Cu2Ni4Sn3Sb3 (R32)

This crystal was modelled from Ni2SnSb (P-6m2; itself a constructed crystal) by replacing 33.3% of the Ni by Cu in an ordered pattern.

Method
We optimised the atoms and lattice with plane-wave r2SCAN in our DFT code, keeping the symmetry. For comparison we relaxed it with PBEsol (our DFT code) and the machine-learned potential PET-OMat-S.

Computing times, on virtual CPUs of a shared AMD EPYC server
Method | k-points | One run
r2SCAN (our DFT code) | 5×5×5 | 82 s on 1 CPU
PBEsol (our DFT code) | 5×5×5 | 56 s on 1 CPU
TPSS (VASP) | 5×5×5 | not given
PET-OMat-S | n/a | under 1 s on 1 CPU
PBEsol+DMFT (w2dynamics) | 6×6×6 | not given
One run is the wall time to compute the 12-atom cell from scratch, at fixed geometry with those k-points, plus any analysis of its bands, orbitals and charges, which differs between methods. DMFT's k-points and times are for primitive cells, which can have fewer atoms, and one run covers its bands and all the iterations of its loop.

The properties listed below are for a state with no moment on Ni. The density of states is a broadened average over interpolated bands, and can be 20% or more from the value at the Fermi level itself.

Structure
data_Cu2Ni4Sn3Sb3
_symmetry_space_group_name_H-M 'R32'
_symmetry_Int_Tables_number 155
_cell_length_a 6.914
_cell_length_b 6.914
_cell_length_c 15.235
_cell_angle_alpha 90
_cell_angle_beta 90
_cell_angle_gamma 120
loop_
_atom_site_label
_atom_site_fract_x
_atom_site_fract_y
_atom_site_fract_z
Ni1 0 0 0.0878
Ni2 0 0 0.4147
Cu1 0 0 0.2504
Sn1 0 0.3229 0
Sb1 0 0.6754 0.5

Stability
At 0 K, r2SCAN finds no imaginary vibration at the zone centre.

Properties
Property | r2SCAN | PBEsol | PET-OMat-S
Formation energy (eV/atom) | −0.169 | −0.234 | −0.191
Volume per atom (Å³) | 17.52 | 17.23 | 17.93
Bulk modulus (GPa) | n/a | 118 | 104
Density of states within 0.4 eV of E_F (states/eV per atom) | 0.40 | 0.43 | n/a
Shear modulus (GPa) | n/a | 56 | 38
Debye temperature from elasticity (K) | n/a | 327 | 272

It has no band gap in r2SCAN, and the states at the Fermi level are mainly Ni d and Sb p. Dynamical mean-field theory (PBEsol+DMFT in w2dynamics; U = 8.5 eV and J = 0.93 eV on Ni d; a static U of 2 eV on Sb p) describes the paramagnet at 600 K. Such results depend on U and J, and some true Mott insulators stay metals. The paramagnet is a Fermi liquid. It has a mass enhancement of 1.1 and no large unscreened d moment.